Relaxed surfaces of Zr5O2N (C2/c)

Miller indices refer to the conventional cell with roughly a = 11.0 Å, b = 5.7 Å, c = 8.4 Å, beta = 110.8°. A slab's termination, or an adsorbate's site, needn't be the most stable one. Unless it was free, the lattice is the bulk crystal's, which may come from another functional.

A (311) slab (10 N, 20 O and 50 Zr atoms), relaxed in r2SCAN with the first 19 atoms held:
80
Lattice="10.0735 0 0 -3.0916 9.5707 0 0 0 27.5181" pbc="T T F"
N 3.19 1.683 12.512
O 0.623 3.645 12.537
O 2.664 9.292 12.488
Zr 6.979 1.44 13.546
Zr -0.834 7.166 13.527
Zr 4.398 3.329 13.553
Zr 1.767 5.279 13.598
Zr 6.564 9.029 13.557
O 9.214 1.703 13.741
N 6.656 3.655 13.759
O 4.098 5.607 13.777
Zr 1.472 2.031 13.92
Zr 4.073 0.144 13.991
Zr -1.159 3.981 13.965
Zr 6.333 5.869 13.972
Zr 3.656 7.852 13.961
O 2.615 3.665 14.982
N 0.049 5.627 15.006
O 7.556 7.589 15.03
O 9.058 1.525 7.883
Zr 0.143 3.081 8.554
O 2.372 3.383 8.63
O 7.278 7.227 8.634
Zr 7.665 5.068 8.733
N -0.264 5.293 8.661
Zr 4.937 6.899 8.731
Zr 2.302 8.766 8.654
Zr 2.742 1.191 8.779
Zr 6.809 9.468 8.949
Zr 7.314 1.769 9.007
Zr 4.587 3.786 9.035
Zr 1.983 5.649 9.035
Zr -0.551 7.521 9.044
O 5.817 5.347 10.033
N 3.229 7.301 10.025
O 0.666 9.26 10.042
Zr 4.462 8.963 11.035
Zr 4.917 1.339 11.097
Zr 2.323 3.202 11.053
Zr -0.35 5.084 11.074
Zr 7.032 7.071 11.069
O -0.789 7.347 11.234
N 6.705 9.277 11.247
O 7.221 1.669 11.274
Zr 1.52 7.662 11.444
Zr 1.971 0.053 11.473
Zr -0.585 1.937 11.473
Zr 6.803 3.894 11.481
Zr 4.119 5.795 11.501
Zr 9.178 1.549 16.025
Zr 6.501 3.428 16.004
Zr 1.267 7.26 16.036
Zr 3.829 5.365 16.052
Zr -1.381 9.234 16.076
O 6.082 5.649 16.293
N 3.511 7.608 16.275
O 0.944 9.539 16.269
Zr -1.674 5.952 16.439
Zr 6.278 0.242 16.46
Zr 3.604 2.237 16.464
Zr 0.931 4.11 16.468
Zr 5.763 7.925 16.456
N 0.013 0.026 17.476
O 7.498 1.953 17.515
O -0.514 7.632 17.451
Zr 1.251 1.67 18.479
Zr 0.692 9.377 18.455
Zr 8.643 3.552 18.589
Zr 5.975 5.618 18.6
Zr 3.354 7.38 18.571
Zr 0.499 6.141 18.733
Zr 8.395 0.349 18.772
Zr -2.151 8.13 18.846
O 6.061 0.041 18.887
N 3.502 2.027 18.909
Zr 5.682 2.2 18.897
O 0.884 3.962 18.884
Zr 3.071 4.232 18.944
N 6.735 3.876 19.358
O 4.2 5.784 19.709

A (311) slab (10 N, 20 O and 50 Zr atoms), relaxed in r2SCAN with the first 32 atoms held:
80
Lattice="10.0735 0 0 -3.0916 9.5707 0 0 0 26.4783" pbc="T T F"
O -0.525 7.609 11.448
N 0 0 11.472
O 7.507 1.962 11.497
Zr 1.208 1.646 12.513
Zr 6.049 5.483 12.488
Zr 3.375 7.346 12.517
Zr 0.698 9.328 12.506
Zr 8.651 3.596 12.559
O 6.025 0.02 12.701
N 3.466 1.972 12.719
O 0.908 3.924 12.737
Zr 8.356 0.348 12.88
Zr 5.725 2.298 12.926
Zr 3.144 4.186 12.932
Zr 0.466 6.169 12.921
Zr -2.208 8.032 12.951
O -0.574 1.982 13.942
N 6.933 3.944 13.966
O 4.367 5.906 13.991
Zr 3.326 1.719 15.011
Zr 0.649 3.701 15
Zr 8.141 5.589 15.007
Zr 2.909 9.427 14.982
Zr 5.51 7.54 15.052
O 2.884 3.964 15.195
N 0.326 5.916 15.213
O -2.233 7.868 15.231
Zr 0.417 0.542 15.415
Zr 7.816 2.405 15.445
Zr 5.215 4.292 15.374
Zr 2.584 6.242 15.42
Zr 0.003 8.13 15.426
O 4.082 5.513 7.545
Zr 7.034 1.452 7.634
O 9.232 1.69 7.587
Zr 4.453 3.35 7.649
N 6.601 3.594 7.639
Zr -0.887 7.092 7.62
Zr 1.743 5.234 7.684
Zr 6.488 9.042 7.68
Zr 4.075 0.114 7.998
Zr 1.385 2.075 7.994
Zr -1.195 3.977 7.978
Zr 6.304 5.814 8.016
Zr 3.679 7.735 7.985
O 2.612 3.659 8.97
N 0.037 5.618 8.983
O 7.54 7.579 8.982
Zr 9.2 1.527 10.012
Zr 6.527 3.402 10.046
Zr 3.845 5.368 10.013
Zr 1.266 7.264 10.02
Zr -1.371 9.227 10.05
O 6.096 5.659 10.211
N 3.507 7.605 10.217
O 0.966 9.541 10.223
Zr 6.296 0.262 10.427
Zr 3.61 2.206 10.43
Zr -1.668 5.981 10.405
Zr 5.766 7.944 10.437
Zr 0.932 4.107 10.457
O 6.387 5.951 16.413
O 4.352 0.271 16.522
N 3.814 7.916 16.469
Zr 7.581 7.686 17.429
Zr 8.116 0 17.549
Zr 0.182 5.683 17.529
Zr 5.481 1.89 17.619
Zr 2.791 3.939 17.551
Zr 7.411 4.468 17.698
Zr 2.479 0.505 17.844
O 7.857 2.348 17.842
Zr 4.764 6.379 17.8
Zr 2.161 8.213 17.789
N 0.309 0.322 17.87
Zr -0.076 2.551 17.884
O -0.161 7.923 17.866
N 3.527 2.184 18.319
O 6.271 0.24 18.652
O 1.02 4.104 18.679

A (100) slab (6 N, 12 O and 30 Zr atoms), relaxed in r2SCAN with the first 16 atoms held:
48
Lattice="5.6247 0 0 0 8.3569 0 0 0 29.3416" pbc="T T F"
N 2.812 1.952 12.615
Zr 1.872 4.041 12.615
N 2.812 6.13 12.615
Zr 3.753 8.22 12.615
O 5.618 0.756 13.643
Zr 4.64 2.793 13.619
O 0.007 4.935 13.643
Zr 0.985 6.971 13.619
Zr 1.895 1.504 14.687
Zr 3.729 5.683 14.687
Zr 4.708 0.173 15.658
Zr 0.917 4.352 15.658
O 2.805 0.921 16.702
Zr 3.797 3.063 16.727
O 2.819 5.1 16.702
Zr 1.827 7.241 16.727
N 0.155 0.215 7.646
N 5.469 4.394 7.646
Zr 4.79 2.104 7.659
Zr 0.835 6.283 7.659
O 2.883 2.958 8.515
O 2.742 7.137 8.515
Zr 1.943 0.813 8.57
Zr 3.682 4.991 8.57
Zr 0.941 3.697 9.494
Zr 4.684 7.876 9.494
Zr 3.747 2.406 10.583
Zr 1.878 6.584 10.583
Zr 0.99 1.102 11.589
O 0.032 3.168 11.581
Zr 4.634 5.281 11.589
O 5.592 7.346 11.581
Zr 0.941 1.82 17.731
N 5.617 3.907 17.743
Zr 4.683 5.999 17.731
N 0.008 8.085 17.743
O 2.82 2.729 18.735
O 2.805 6.908 18.735
Zr 3.82 0.583 18.758
Zr 1.805 4.761 18.758
Zr 4.705 3.472 19.832
Zr 0.919 7.65 19.832
Zr 1.902 2.14 20.658
Zr 3.723 6.319 20.658
Zr 4.849 0.879 21.713
O 0.215 2.804 21.747
Zr 0.776 5.057 21.713
O 5.41 6.982 21.747

A (110) slab (6 N, 12 O and 30 Zr atoms), relaxed in r2SCAN with the first 20 atoms held:
48
Lattice="6.1549 0 0 -2.6502 7.9255 0 0 0 29.6769" pbc="T T F"
Zr -0.266 0.798 12.319
O 1.763 1.85 12.429
O 0.432 5.811 12.441
Zr 3.669 3.102 12.602
Zr 0.611 3.723 13.286
Zr -1.558 6.088 13.58
Zr 1.506 6.785 14.209
N 0 0 14.404
N -1.325 3.963 14.404
Zr 1.999 1.141 14.599
Zr 5.063 1.838 15.228
Zr 2.894 4.202 15.522
Zr -0.164 4.823 16.206
O 3.073 2.114 16.367
O 1.741 6.075 16.379
Zr 3.77 7.128 16.489
Zr 0.669 7.864 17.248
O 5.348 0.991 17.358
O 4.017 4.952 17.37
Zr 1.099 2.243 17.531
O 4.437 3.13 7.667
O 2.962 6.71 7.795
Zr 0.077 4.017 7.882
Zr 3.219 4.724 8.378
Zr 1.098 7.02 8.733
Zr -2.02 7.642 9.275
N 2.633 0.838 9.476
N 1.295 4.83 9.499
Zr 4.558 2.084 9.623
Zr 1.486 2.675 10.27
Zr -0.691 5.095 10.604
Zr 2.397 5.674 11.299
O -0.502 2.977 11.425
O -1.838 6.964 11.435
Zr 2.851 0.063 11.603
Zr 4.188 2.862 18.235
Zr 1.999 5.206 18.5
Zr -1.072 5.912 19.122
N 0.946 7.039 19.335
N 2.217 3.113 19.366
Zr 5.554 0.271 19.535
Zr 2.506 0.943 20.132
Zr 0.303 3.236 20.514
Zr 3.367 4.123 20.996
O 0.641 1.177 21.212
Zr 1.103 6.203 21.348
O -0.887 5.191 21.385
Zr -1.872 7.132 21.95

A (11-3) slab (10 N, 20 O and 50 Zr atoms), relaxed in r2SCAN with the first 32 atoms held:
80
Lattice="6.1549 0 0 1.9495 15.7237 0 0 0 26.488" pbc="T T F"
Zr 2.486 0.64 11.103
Zr 1.586 3.772 11.063
Zr 6.904 6.996 11.082
Zr 6.077 10.086 11.093
Zr 5.21 13.243 11.144
O 4.088 11.251 11.22
N 3.275 14.376 11.299
O 0.512 1.778 11.378
Zr 4.677 2.943 11.505
Zr 3.851 6.032 11.516
Zr 3.014 9.257 11.535
Zr 2.113 12.389 11.495
Zr 7.494 15.509 11.454
O 1.822 5.571 12.469
N 7.17 8.686 12.541
O 6.363 11.8 12.614
Zr 5.171 8.114 13.548
Zr 0.691 1.863 13.628
Zr 6.071 4.982 13.587
Zr 4.334 11.339 13.566
Zr 3.507 14.428 13.578
O 7.673 15.593 13.705
N 4.91 2.995 13.783
Zr 2.974 4.128 13.939
O 4.097 6.12 13.862
Zr 3.749 1.008 13.98
Zr 2.107 7.285 13.989
Zr 7.436 10.375 14
Zr 6.599 13.599 14.019
O 5.406 9.914 14.953
N 4.6 13.028 15.026
O 1.843 0.419 15.098
O 5.27 3.1 7.817
O 2.687 12.387 7.774
O 6.622 6.893 8.627
Zr 7.062 11.924 8.635
Zr 3.388 2.758 8.669
N 5.854 10.009 8.727
Zr 2.468 5.739 8.775
Zr 1.538 8.84 8.779
O 5.156 13.107 8.754
Zr 6.03 15.062 8.783
N 7.984 15.623 8.763
Zr 0.309 1.898 8.946
Zr 5.548 4.945 8.961
Zr 3.959 11.121 8.979
Zr 3.093 14.094 9.018
Zr 4.71 8.049 9.065
O 4.317 1.297 10.01
N 3.611 4.355 10.068
O 2.8 7.472 10.118
Zr 3.51 9.327 16.049
Zr 2.616 12.458 16.038
Zr 5.15 3.03 16.085
Zr 4.274 6.2 16.121
Zr 7.924 15.672 16.053
O 3.155 4.204 16.22
N 2.338 7.353 16.276
O 1.53 10.462 16.347
Zr 6.542 8.481 16.42
Zr 2.059 2.216 16.506
Zr 1.174 5.367 16.472
Zr 5.696 11.645 16.451
Zr 4.886 14.729 16.483
N 6.225 1.637 17.533
O 2.817 14.251 17.481
O 5.417 4.778 17.572
Zr 4.269 1.001 18.494
Zr 3.376 4.247 18.516
Zr 2.54 7.394 18.498
Zr 1.607 10.574 18.518
Zr 7.034 13.666 18.502
Zr 1.172 0.278 18.837
Zr 5.596 6.6 18.845
O 6.711 8.536 18.83
Zr 4.783 9.741 18.816
Zr 4.045 12.825 18.822
Zr 6.42 3.367 18.875
N 5.892 11.692 18.86
O 5.093 14.785 18.936

A (22-1) slab (10 N, 20 O and 50 Zr atoms), relaxed in r2SCAN with the first 21 atoms held:
80
Lattice="6.1549 0 0 -1.7155 15.7811 0 0 0 27.3434" pbc="T T F"
N 4.83 3.765 12.417
O 0.423 10.151 12.384
O 1.366 13.159 12.451
Zr 2.894 4.341 13.405
Zr 3.77 7.422 13.41
Zr 4.603 10.636 13.45
Zr -0.623 13.778 13.446
Zr 1.999 1.144 13.484
O 1.741 6.388 13.634
N 0 0 13.655
O 2.698 9.393 13.676
Zr 2.44 14.637 13.826
Zr 5.063 2.003 13.864
Zr -0.164 5.145 13.861
Zr 0.669 8.359 13.901
Zr 1.545 11.44 13.906
O 3.073 2.622 14.86
O 4.017 5.63 14.926
N -0.39 12.017 14.893
Zr 3.829 12.593 15.88
Zr -1.45 15.674 15.885
O 3.88 12.501 7.776
O 4.383 5.605 8.513
Zr 2.012 13.052 8.497
Zr 5.493 3.605 8.599
Zr 0.156 6.762 8.64
O -0.879 8.755 8.568
N 0.897 15.049 8.6
Zr 4.53 0.362 8.668
Zr 1.041 9.905 8.66
Zr 1.49 1.186 8.945
Zr 4.121 10.745 8.896
Zr -1.098 13.876 8.87
Zr 2.435 4.486 8.981
Zr 3.303 7.563 8.995
O 5.646 1.875 9.895
N 2.211 11.3 9.949
O 0.437 4.943 9.978
Zr 0.228 11.875 10.912
Zr 3.689 2.352 10.974
Zr 4.564 5.52 10.985
Zr -0.644 8.685 11.015
Zr 1.12 14.946 10.967
O -0.911 13.908 11.139
O 1.758 1.147 11.167
N 3.493 7.572 11.162
Zr 5.887 0.099 11.429
Zr 0.614 3.184 11.417
Zr 1.529 6.374 11.36
Zr 2.421 9.552 11.379
Zr 3.329 12.681 11.401
Zr 1.111 3.098 15.918
Zr 2.017 6.236 15.935
Zr 2.912 9.417 15.947
O 2.693 14.653 16.14
O 5.35 1.853 16.178
N 0.944 8.229 16.158
Zr 3.312 0.829 16.328
Zr 5.086 7.101 16.287
Zr -0.124 10.268 16.334
Zr 4.209 3.905 16.395
Zr 0.791 13.404 16.393
O 4.02 10.876 17.345
N 2.224 4.484 17.359
O -1.227 13.842 17.426
Zr 1.139 8.216 18.325
Zr 5.536 1.905 18.442
Zr 0.313 5.035 18.415
Zr 2.947 14.513 18.413
Zr 2.037 11.369 18.476
Zr 4.281 8.986 18.645
Zr -0.069 15.417 18.592
N 3.526 0.725 18.672
Zr 3.39 5.864 18.656
O 5.313 7.016 18.738
Zr 2.428 2.736 18.811
O 0.048 10.151 18.831
Zr -1.111 12.093 18.871
O 0.555 3.27 19.533
N 3.247 12.745 19.487

A (11-2) slab (8 N, 16 O and 40 Zr atoms), relaxed in r2SCAN with the first 26 atoms held:
64
Lattice="6.1549 0 0 -1.6354 11.6489 0 0 0 28.7945" pbc="T T F"
Zr 3.851 5.052 11.904
Zr -0.078 9.103 12.356
Zr 3.014 8.199 12.61
O 1.822 4.399 12.737
O 4.088 10.214 12.728
Zr 0.691 0.528 13.079
Zr 2.113 11.267 13.24
N 4.91 1.602 13.472
N 1.015 7.426 13.472
Zr -0.084 3.585 13.704
Zr 2.974 2.675 13.865
O 4.097 4.638 14.215
O 0.208 10.453 14.207
Zr 5.171 6.653 14.333
Zr 2.107 5.749 14.588
Zr 4.334 9.8 15.039
Zr 1.281 8.765 15.258
Zr 5.143 1.167 15.709
Zr 2.079 0.263 15.964
O 3.153 2.278 16.082
O -0.748 8.112 16.09
Zr 4.276 4.241 16.432
Zr 1.179 3.331 16.593
N 2.34 5.315 16.825
N -1.555 11.139 16.825
Zr 3.501 7.298 17.057
O 5.247 2.925 7.678
Zr 3.361 2.404 8.475
Zr 0.186 1.581 8.69
Zr -0.622 4.521 9.179
Zr 2.443 5.359 9.169
O 4.431 0.652 9.335
O 0.466 6.508 9.259
Zr 1.541 8.415 9.842
Zr 4.714 7.53 9.945
N 3.593 3.734 10.121
N -0.307 9.533 10.074
Zr 0.877 11.514 10.268
Zr 3.931 10.557 10.488
O 0.525 0.939 10.805
O 2.774 6.754 10.844
Zr 1.585 2.959 11.016
Zr 4.656 2.039 11.254
Zr 0.697 6.083 11.707
Zr 0.403 6.388 17.229
O 5.423 2.538 17.557
O 1.54 8.334 17.578
Zr 2.618 10.364 17.693
Zr -0.451 9.484 17.912
Zr 3.388 1.822 18.338
Zr 0.354 0.834 18.586
Zr 2.544 4.844 19.124
Zr -0.551 3.954 19.341
O 4.452 0.179 19.469
O 0.556 5.988 19.52
Zr 1.634 8.019 19.734
Zr 4.814 7.133 19.814
N 3.578 3.16 20.227
N -0.256 9.011 20.283
Zr 0.894 11.006 20.346
Zr 4.052 10.139 20.494
Zr 1.682 2.27 20.898
O 0.575 0.358 20.978
Zr 4.713 1.613 21.128

A (310) slab (8 N, 16 O and 40 Zr atoms), relaxed in r2SCAN:
64
Lattice="8.3569 0 0 1.9519 9.8665 0 0 0 26.3413" pbc="T T F"
Zr 1.49 6.777 7.741
Zr 1.183 1.481 7.92
O 7.298 2.128 8.15
Zr 6.664 0.019 8.349
O 3.175 2.007 8.299
Zr 8.168 4.253 8.488
Zr 5.249 2.914 8.7
N 6.036 5.039 8.721
N 1.938 5.054 8.824
Zr 7.004 7.062 8.954
Zr 4.055 5.893 9.325
Zr 3.739 0.222 9.437
O 4.988 7.919 9.37
O 9.126 7.977 9.41
Zr 2.873 8.862 9.793
Zr 2.457 3.25 10.085
Zr 7.904 1.82 10.457
Zr 9.469 6.122 10.694
Zr 6.561 4.758 11.058
O 3.152 6.947 11.131
O 7.312 6.96 11.124
Zr 8.262 9.075 11.23
Zr 5.279 7.793 11.643
N 1.999 9.836 11.719
N 6.15 9.859 11.691
Zr 5.043 2.081 11.771
Zr 2.11 0.807 12.17
O 2.988 2.922 12.285
O 7.141 2.976 12.304
Zr 3.734 5.092 12.396
Zr 0.829 3.763 12.815
Zr 2.422 8.001 13.006
Zr 7.887 6.675 13.335
Zr 7.528 1.046 13.527
Zr 6.575 9.584 13.945
O 1.216 1.834 14.038
O 5.369 1.887 14.057
Zr 6.247 4.003 14.172
Zr 3.314 2.729 14.57
N 8.31 4.84 14.623
N 4.159 4.818 14.651
Zr 5.029 6.883 14.698
Zr 2.046 5.601 15.111
O 2.997 7.716 15.217
O 7.157 7.73 15.21
Zr 1.796 0.052 15.283
Zr 9.197 8.554 15.648
Zr 8.81 2.989 15.884
Zr 5.9 1.56 16.256
Zr 7.436 5.815 16.548
Zr 4.618 4.587 16.904
O 9.539 6.699 16.931
O 5.321 6.757 16.971
Zr 6.254 8.784 17.016
Zr 3.304 7.614 17.387
N 8.37 9.623 17.517
Zr 3.108 1.896 17.641
N 4.272 9.637 17.62
Zr 0.189 0.556 17.853
O 5.182 2.802 18.043
Zr 1.693 4.791 17.992
O 1.059 2.682 18.191
Zr 7.174 3.329 18.421
Zr 8.819 7.899 18.6

A (11-1) slab (6 N, 12 O and 30 Zr atoms), relaxed in r2SCAN with the first 16 atoms held:
48
Lattice="6.1549 0 0 0.9347 8.6153 0 0 0 27.814" pbc="T T F"
Zr 4.683 5.743 12.034
Zr 1.625 6.644 12.24
O 2.778 4.617 12.608
Zr 3.851 2.653 12.919
N 5.845 7.48 13.02
Zr 0.749 3.691 13.121
O 1.822 1.727 13.432
Zr 3.909 8.316 13.8
Zr 6.071 0.601 14.006
Zr 3.014 5.277 14.794
O 4.097 1.373 14.887
Zr 6.077 6.209 14.912
N 1.015 4.23 15.287
Zr 2.107 2.251 15.662
O 4.088 7.087 15.687
Zr 5.171 3.183 15.78
Zr 1.151 3.665 7.694
Zr 4.185 4.412 7.842
O 5.388 2.512 7.945
N 2.292 5.355 8.482
Zr 0.204 0.663 8.572
Zr 3.362 1.567 8.656
O 5.374 8.2 8.803
Zr 6.461 6.154 9.214
Zr 3.427 7.118 9.379
Zr 5.578 3.16 10.296
O 1.438 7.876 10.306
Zr 2.498 4.065 10.403
N 3.561 2.1 10.762
Zr 4.659 0.115 11.137
O 6.651 5.019 11.126
Zr 1.605 1.037 11.266
Zr 2.13 7.862 16.548
Zr 4.279 0.163 16.801
O 6.367 6.763 17.144
Zr 1.294 4.784 17.428
N 2.327 0.99 17.601
Zr 4.339 5.809 17.578
O 5.417 3.829 18.01
Zr 0.425 1.791 18.441
Zr 3.455 2.796 18.511
Zr 6.593 7.423 19.312
Zr 3.471 8.25 19.4
O 1.529 3.495 19.477
N 4.568 6.357 19.86
O 0.714 0.411 20.002
Zr 5.695 4.563 20.075
Zr 2.645 5.253 20.119

A (11-3) slab (20 N, 40 O and 100 Zr atoms), relaxed in r2SCAN:
160
Lattice="12.3099 0 0 1.9495 15.7237 0 0 0 27.5669" pbc="T T F"
O 2.674 12.435 7.771
O 11.398 3.115 7.864
Zr 9.487 2.749 8.619
O 6.644 6.925 8.646
Zr 13.199 11.923 8.614
Zr 3.417 2.648 8.701
O 12.793 6.891 8.654
N 5.857 10.008 8.742
N 12.011 9.998 8.724
O 11.128 13.125 8.698
Zr 6.189 15.114 8.719
Zr 12.117 15.098 8.711
Zr 2.49 5.711 8.766
Zr 8.597 5.748 8.781
Zr 1.539 8.847 8.808
Zr 7.716 8.868 8.777
Zr 6.995 11.926 8.764
O 5.226 13.172 8.763
N 14.091 15.6 8.846
Zr 6.43 1.72 9.048
Zr 0.314 1.899 8.977
Zr 11.701 4.951 8.984
Zr 3.937 11.117 8.979
Zr 3.15 14.111 8.978
Zr 5.535 4.989 9.091
Zr 4.714 8.04 9.073
Zr 10.869 8.028 9.096
Zr 10.155 11.106 9.055
Zr 9.165 14.283 9.08
O 4.423 1.22 9.993
O 10.431 1.342 9.979
N 9.752 4.349 10.053
N 3.595 4.354 10.065
O 2.779 7.458 10.13
O 8.939 7.456 10.134
Zr 2.555 0.626 11.096
Zr 8.602 0.626 11.06
Zr 1.597 3.787 11.074
Zr 7.73 3.792 11.09
Zr 6.865 6.986 11.128
Zr 13.009 6.972 11.127
Zr 6.068 10.048 11.131
Zr 12.228 10.05 11.132
Zr 5.241 13.201 11.135
Zr 11.38 13.239 11.123
O 4.102 11.207 11.2
O 10.244 11.252 11.219
N 3.288 14.386 11.223
O 0.543 1.734 11.265
N 9.418 14.345 11.294
Zr 13.668 15.506 11.299
O 6.637 1.795 11.36
Zr 7.497 15.511 11.446
Zr 4.667 2.962 11.496
Zr 10.833 2.977 11.49
Zr 3.839 6.043 11.539
Zr 9.994 6.029 11.548
Zr 3.002 9.238 11.548
Zr 2.114 12.374 11.47
Zr 8.26 12.373 11.526
Zr 9.159 9.241 11.557
O 1.802 5.562 12.514
O 7.973 5.572 12.522
N 7.165 8.678 12.585
N 13.301 8.672 12.573
O 6.366 11.776 12.625
O 12.525 11.785 12.603
Zr 4.313 11.331 13.537
Zr 10.491 11.329 13.546
Zr 3.508 14.429 13.526
Zr 0.686 1.861 13.592
Zr 6.85 1.862 13.623
Zr 6.078 4.979 13.616
Zr 12.218 4.984 13.638
Zr 5.17 8.1 13.579
Zr 11.313 8.094 13.605
Zr 9.672 14.427 13.553
O 13.835 15.607 13.611
O 7.677 15.606 13.688
N 4.91 2.995 13.783
N 11.065 2.995 13.783
Zr 9.912 1.006 13.929
Zr 2.97 4.128 13.944
O 4.093 6.108 13.879
Zr 3.742 1.011 13.951
Zr 9.134 4.13 13.975
O 10.244 6.107 13.956
Zr 2.097 7.287 14.014
Zr 8.261 7.285 14.041
Zr 7.457 10.383 14.03
Zr 13.588 10.385 14.021
Zr 6.599 13.614 13.987
Zr 12.767 13.62 13.961
O 5.404 9.938 14.942
O 1.847 0.419 15.045
O 11.554 9.929 14.964
N 4.605 13.036 14.982
N 10.778 13.041 14.994
O 8.018 0.428 15.053
Zr 3.51 9.341 16.041
Zr 2.611 12.473 16.01
Zr 8.768 12.476 16.018
Zr 7.931 15.671 16.028
Zr 14.085 15.685 16.019
Zr 5.153 3.028 16.07
Zr 11.297 3.013 16.077
Zr 4.273 6.203 16.121
Zr 9.655 9.339 16.097
O 3.183 4.195 16.207
O 9.277 4.256 16.302
Zr 10.412 6.208 16.268
N 8.481 7.327 16.344
N 2.351 7.369 16.273
O 1.526 10.462 16.348
Zr 6.529 8.513 16.432
Zr 12.7 8.475 16.444
O 7.668 10.507 16.367
Zr 5.701 11.666 16.436
Zr 11.851 11.664 16.435
Zr 4.905 14.728 16.439
Zr 11.071 14.742 16.439
Zr 2.09 2.198 16.477
Zr 8.223 2.204 16.492
Zr 1.218 5.365 16.506
Zr 7.265 5.364 16.471
O 2.831 14.258 17.433
O 8.99 14.256 17.437
N 6.225 1.636 17.502
N 12.377 1.641 17.514
O 11.699 4.648 17.588
O 5.397 4.771 17.574
Zr 4.285 1.002 18.476
Zr 3.39 4.27 18.519
Zr 2.604 7.431 18.487
Zr 1.615 10.608 18.511
Zr 7.055 13.674 18.494
Zr 13.21 13.686 18.471
Zr 10.429 1.04 18.583
Zr 9.506 4.092 18.59
Zr 8.62 7.603 18.589
Zr 7.833 10.597 18.588
N 9.989 6.113 18.721
Zr 1.223 0.242 18.786
Zr 7.33 0.279 18.801
Zr 5.58 6.6 18.848
O 6.544 8.542 18.804
Zr 4.775 9.788 18.803
N 5.912 11.705 18.824
N 12.069 11.716 18.843
Zr 4.054 12.846 18.789
Zr 10.231 12.867 18.759
Zr 12.643 3.241 18.948
Zr 6.403 3.343 18.866
Zr 11.962 6.616 18.856
O 12.951 8.589 18.869
O 5.126 14.789 18.92
O 11.286 14.823 18.913
Zr 10.881 9.791 18.953
O 10.732 2.876 19.703
O 9.095 9.279 19.796
